Relaxed structures: Cu6Sn5 with Au on 4 of 12 Cu sites and Ga on 5 of 10 Sn sites

The cell and atoms relaxed within their starting symmetry. The learned potential PET-MAD chose the sites of any additives.

The crystal (Au4Cu8Ga5Sn5), relaxed in r2SCAN:
22
Lattice="6.6058 0.1022 0.08 2.6895 6.0708 0.1691 1.3905 1.066 9.6418" pbc="T T T"
Cu 6.544 0.16 0.153
Ga 5.229 4.967 0.644
Cu 1.925 1.286 1.025
Sn 8.201 4.033 1.587
Au 4.187 2.684 1.74
Ga 6.427 1.625 2.549
Cu 3.679 5.379 2.526
Cu 5.898 4.105 3.052
Sn 3.145 0.7 3.38
Au 8.073 5.111 4.184
Cu 0.697 0.537 4.696
Ga 3.938 4.075 4.672
Ga 6.706 3.066 5.126
Au 2.581 2.091 5.713
Sn 7.594 6.517 6.497
Cu 4.789 3.098 6.811
Sn 4.323 5.684 7.287
Cu 6.96 1.958 7.395
Au 6.58 4.504 8.227
Sn 2.516 3.191 8.331
Cu 8.737 5.982 8.91
Ga 5.43 2.271 9.305
